Relaxed surfaces of Au2AlAsGe3 (Pmma)

Miller indices refer to the conventional cell with roughly a = 4.0 Å, b = 4.0 Å, c = 18.8 Å. A slab's termination, or an adsorbate's site, needn't be the most stable one. Unless it was free, the lattice is the bulk crystal's, which may come from another functional.

A (001) slab (2 Al, 2 As, 4 Au and 6 Ge atoms), relaxed in RPBE:
14
Lattice="4.0193 0 0 0 4.1073 0 0 0 31.5678" pbc="T T F"
Au 0 1.027 7.285
Au 2.01 3.08 7.474
Al 0 3.08 9.001
As 0 1.027 10.575
Ge 2.01 1.027 12.121
Ge 2.01 3.08 13.571
Ge 0 3.08 15.056
Ge 0 1.027 16.511
Ge 2.01 1.027 17.997
Ge 2.01 3.08 19.447
As 0 3.08 20.993
Al 0 1.027 22.566
Au 2.01 1.027 24.093
Au 0 3.08 24.283

A (001) slab with OH added as an adsorbate (4 Al, 4 As, 8 Au, 12 Ge, 1 H and 1 O atoms), relaxed in RPBE with the first 22 atoms held:
30
Lattice="4.0193 4.1073 0 -4.0193 4.1073 0 0 0 31.5678" pbc="T T F"
Au 0 1.027 6.035
Au 0 5.134 6.035
Au -2.01 3.08 6.224
Au 2.01 3.08 6.224
Al 0 3.08 7.751
Al 0 7.188 7.751
As 0 1.027 9.325
As 0 5.134 9.325
Ge -2.01 5.134 10.871
Ge 2.01 5.134 10.871
Ge -2.01 3.08 12.321
Ge 2.01 3.08 12.321
Ge 0 3.08 13.806
Ge 0 7.188 13.806
Ge 0 1.027 15.261
Ge 0 5.134 15.261
Ge -2.01 5.134 16.747
Ge 2.01 5.134 16.747
Ge -2.01 3.08 18.197
Ge 2.01 3.08 18.197
As 0 3.08 19.743
As 0 7.188 19.743
Al -0.246 1.027 21.339
Al 0.222 5.134 21.335
Au -2.009 5.134 22.709
Au 0.003 3.075 23.009
Au 0.003 7.194 23.009
Au 2.013 5.134 23.131
O 1.597 5.134 25.203
H 2.438 5.134 25.693

A (001) slab with OH added as an adsorbate (4 Al, 4 As, 8 Au, 12 Ge, 1 H and 1 O atoms), relaxed in RPBE with the first 22 atoms held:
30
Lattice="4.0193 4.1073 0 -4.0193 4.1073 0 0 0 31.5678" pbc="T T F"
Au 0 1.027 6.035
Au 0 5.134 6.035
Au -2.01 3.08 6.224
Au 2.01 3.08 6.224
Al 0 3.08 7.751
Al 0 7.188 7.751
As 0 1.027 9.325
As 0 5.134 9.325
Ge -2.01 5.134 10.871
Ge 2.01 5.134 10.871
Ge -2.01 3.08 12.321
Ge 2.01 3.08 12.321
Ge 0 3.08 13.806
Ge 0 7.188 13.806
Ge 0 1.027 15.261
Ge 0 5.134 15.261
Ge -2.01 5.134 16.747
Ge 2.01 5.134 16.747
Ge -2.01 3.08 18.197
Ge 2.01 3.08 18.197
As 0 3.08 19.743
As 0 7.188 19.743
Al -0.021 1.023 21.377
Al -0.021 5.138 21.377
Au 0.6 3.08 22.902
Au -2.025 4.53 22.862
Au 1.995 5.739 22.862
Au -0.672 7.188 22.882
O -2.184 3.08 24.736
H -1.331 3.08 25.207

A (001) slab with OH added as an adsorbate (4 Al, 4 As, 8 Au, 12 Ge, 1 H and 1 O atoms), relaxed in RPBE with the first 22 atoms held:
30
Lattice="4.0193 4.1073 0 -4.0193 4.1073 0 0 0 31.5678" pbc="T T F"
Au 0 1.027 6.035
Au 0 5.134 6.035
Au -2.01 3.08 6.224
Au 2.01 3.08 6.224
Al 0 3.08 7.751
Al 0 7.188 7.751
As 0 1.027 9.325
As 0 5.134 9.325
Ge -2.01 5.134 10.871
Ge 2.01 5.134 10.871
Ge -2.01 3.08 12.321
Ge 2.01 3.08 12.321
Ge 0 3.08 13.806
Ge 0 7.188 13.806
Ge 0 1.027 15.261
Ge 0 5.134 15.261
Ge -2.01 5.134 16.747
Ge 2.01 5.134 16.747
Ge -2.01 3.08 18.197
Ge 2.01 3.08 18.197
As 0 3.08 19.743
As 0 7.188 19.743
Al 0 0.997 21.296
Al 0 5.157 21.39
Au -2.041 5.027 22.871
Au 2.041 5.027 22.871
Au 0 3.039 23.002
Au 0 7.011 23.172
O 0 0.589 24.643
H 0 0.309 25.578

A (001) slab (4 Al, 4 As, 8 Au and 12 Ge atoms), relaxed in RPBE with the first 22 atoms held:
28
Lattice="4.0193 4.1073 0 -4.0193 4.1073 0 0 0 31.5678" pbc="T T F"
Au 0 1.027 6.035
Au 0 5.134 6.035
Au -2.01 3.08 6.224
Au 2.01 3.08 6.224
Al 0 3.08 7.751
Al 0 7.188 7.751
As 0 1.027 9.325
As 0 5.134 9.325
Ge -2.01 5.134 10.871
Ge 2.01 5.134 10.871
Ge -2.01 3.08 12.321
Ge 2.01 3.08 12.321
Ge 0 3.08 13.806
Ge 0 7.188 13.806
Ge 0 1.027 15.261
Ge 0 5.134 15.261
Ge -2.01 5.134 16.747
Ge 2.01 5.134 16.747
Ge -2.01 3.08 18.197
Ge 2.01 3.08 18.197
As 0 3.08 19.743
As 0 7.188 19.743
Al 0 1.027 21.381
Al 0 5.134 21.381
Au -2.011 4.487 22.753
Au 2.009 5.781 22.753
Au 0.611 3.08 22.907
Au -0.618 7.188 22.904
